Relaxed structures from a DFT study of these cases:
- a 2-atom Ru cluster on Si0.5Ge0.5(100)-(2×1), with one H on each dimer atom
- a single Ru adatom on Si0.5Ge0.5(100)-(2×1), with one H on each dimer atom
- a 3-atom Ru cluster on Si0.5Ge0.5(100)-(2×1), with one H on each dimer atom

They can include metastable forms and reference structures, such as a clean host or a free molecule. Learned potentials proposed many of the starting structures, and made any amorphous part.

A slab (Ge28H24Ru3Si28), relaxed in PBEsol with the first 32 atoms held:
83
Lattice="11.0667 0 0 0 11.0667 0 0 0 29.1" pbc="T T F"
H 3.598 0.842 2.015
H 9.121 0.841 2.006
H 4.704 1.916 2.021
H 10.257 1.954 2.036
H 0.807 3.582 2.037
H 6.372 3.599 2.017
H 1.93 4.685 2.029
H 7.483 4.721 2.046
H 9.133 6.326 2.044
H 3.584 6.371 2
H 4.724 7.488 2.036
H 10.237 7.505 2.044
H 0.831 9.102 2.049
H 6.342 9.119 2.042
H 1.928 10.234 2.017
H 7.467 10.225 2.018
Ge 2.767 0 2.959
Ge 8.3 0 2.959
Si 0 2.767 2.959
Ge 5.533 2.767 2.959
Ge 2.767 5.533 2.959
Si 8.3 5.533 2.959
Si 0 8.3 2.959
Si 5.533 8.3 2.959
Si 1.383 1.383 4.343
Ge 6.917 1.383 4.343
Si 4.15 4.15 4.343
Ge 9.683 4.15 4.343
Si 1.383 6.917 4.343
Si 6.917 6.917 4.343
Ge 4.15 9.683 4.343
Ge 9.683 9.683 4.343
Si 5.522 0.003 5.697
Si 2.756 2.792 5.682
Si 0.049 5.511 5.677
Ge 5.527 5.533 5.749
Ge 2.757 8.281 5.749
Si 8.287 8.25 5.678
Ge 11.052 0.056 5.757
Ge 8.331 2.77 5.826
Ge 9.65 6.826 7.019
Ge 6.787 9.54 7.04
Si 1.409 9.735 7.044
Ge 4.173 1.42 7.057
Si 1.37 4.135 7.069
Si 6.937 4.195 7.129
Si 9.72 1.396 7.246
Ge 4.121 6.9 7.262
Ge 0.059 8.255 8.297
Si 2.747 0.041 8.371
Ge 8.088 11.058 8.444
Ge 5.614 2.795 8.505
Si 8.258 5.543 8.493
Si 0.056 2.947 8.628
Ge 2.646 5.482 8.663
Si 5.467 8.322 8.68
Si 9.589 9.493 9.545
Ru 10.298 0.779 9.643
Si 1.504 1.487 9.758
Si 7.03 6.996 9.89
Si 3.978 9.797 9.872
Ge 4.191 4.088 9.995
Ge 9.576 4.206 10.03
Ge 1.187 6.986 10.024
Ge 6.874 1.358 10.091
Ge 2.096 8.966 11.149
Si 4.949 0.413 11.189
Ru 8.881 2.017 11.241
Si 5.863 5.379 11.181
Ge 3.256 2.166 11.255
Si 10.36 6.15 11.255
Ge 8.678 7.948 11.459
Si 0.355 10.722 11.451
Ru 9.133 10.373 11.594
Ge 7.495 3.703 11.842
H 8.968 0.85 12.521
H 5.33 5.944 12.471
H 10.844 5.761 12.628
H 2.573 8.609 12.584
H 5.254 11.02 12.589
H 0.96 0.305 12.673
H 2.798 2.534 12.685
H 9.973 9.673 12.747

A slab (Ge28H24Ru3Si28), relaxed in rev-vdW-DF2 with the first 32 atoms held:
83
Lattice="11.0667 0 0 0 11.0667 0 0 0 29.1" pbc="T T F"
H 3.598 0.842 2.015
H 9.121 0.841 2.006
H 4.704 1.916 2.021
H 10.257 1.954 2.036
H 0.807 3.582 2.037
H 6.372 3.599 2.017
H 1.93 4.685 2.029
H 7.483 4.721 2.046
H 9.133 6.326 2.044
H 3.584 6.371 2
H 4.724 7.488 2.036
H 10.237 7.505 2.044
H 0.831 9.102 2.049
H 6.342 9.119 2.042
H 1.928 10.234 2.017
H 7.467 10.225 2.018
Ge 2.767 0 2.959
Ge 8.3 0 2.959
Si 0 2.767 2.959
Ge 5.533 2.767 2.959
Ge 2.767 5.533 2.959
Si 8.3 5.533 2.959
Si 0 8.3 2.959
Si 5.533 8.3 2.959
Si 1.383 1.383 4.343
Ge 6.917 1.383 4.343
Si 4.15 4.15 4.343
Ge 9.683 4.15 4.343
Si 1.383 6.917 4.343
Si 6.917 6.917 4.343
Ge 4.15 9.683 4.343
Ge 9.683 9.683 4.343
Si 5.52 0.004 5.717
Si 2.758 2.79 5.695
Si 0.049 5.516 5.696
Si 8.287 8.244 5.698
Ge 11.057 0.056 5.786
Ge 5.531 5.53 5.766
Ge 2.75 8.283 5.774
Ge 8.334 2.767 5.853
Ge 4.17 1.418 7.097
Si 1.375 4.136 7.088
Ge 9.651 6.823 7.068
Ge 6.787 9.54 7.074
Si 1.404 9.732 7.099
Si 6.94 4.196 7.167
Si 9.73 1.395 7.298
Ge 4.128 6.904 7.3
Si 2.748 0.035 8.434
Ge 0.044 8.264 8.383
Ge 8.098 11.054 8.503
Ge 5.615 2.802 8.562
Si 8.259 5.528 8.557
Si 0.064 2.943 8.657
Ge 2.644 5.481 8.706
Si 5.479 8.32 8.741
Si 9.577 9.501 9.667
Ru 10.318 0.757 9.787
Si 1.511 1.493 9.828
Si 3.993 9.796 9.945
Si 7.034 6.984 9.969
Ge 4.192 4.101 10.072
Ge 9.576 4.165 10.103
Ge 1.19 6.974 10.111
Ge 6.89 1.367 10.163
Si 4.967 0.406 11.281
Si 5.846 5.399 11.29
Ge 2.133 8.943 11.265
Ru 8.873 2.026 11.394
Ge 3.256 2.175 11.351
Si 10.379 6.098 11.361
Ge 8.665 7.9 11.619
Si 0.382 10.708 11.598
Ru 9.153 10.334 11.758
Ge 7.466 3.701 12.039
H 5.268 6.016 12.535
H 8.954 0.821 12.667
H 10.887 5.688 12.718
H 2.644 8.563 12.69
H 5.28 11.001 12.673
H 0.99 0.305 12.807
H 2.779 2.553 12.779
H 10.015 9.614 12.893
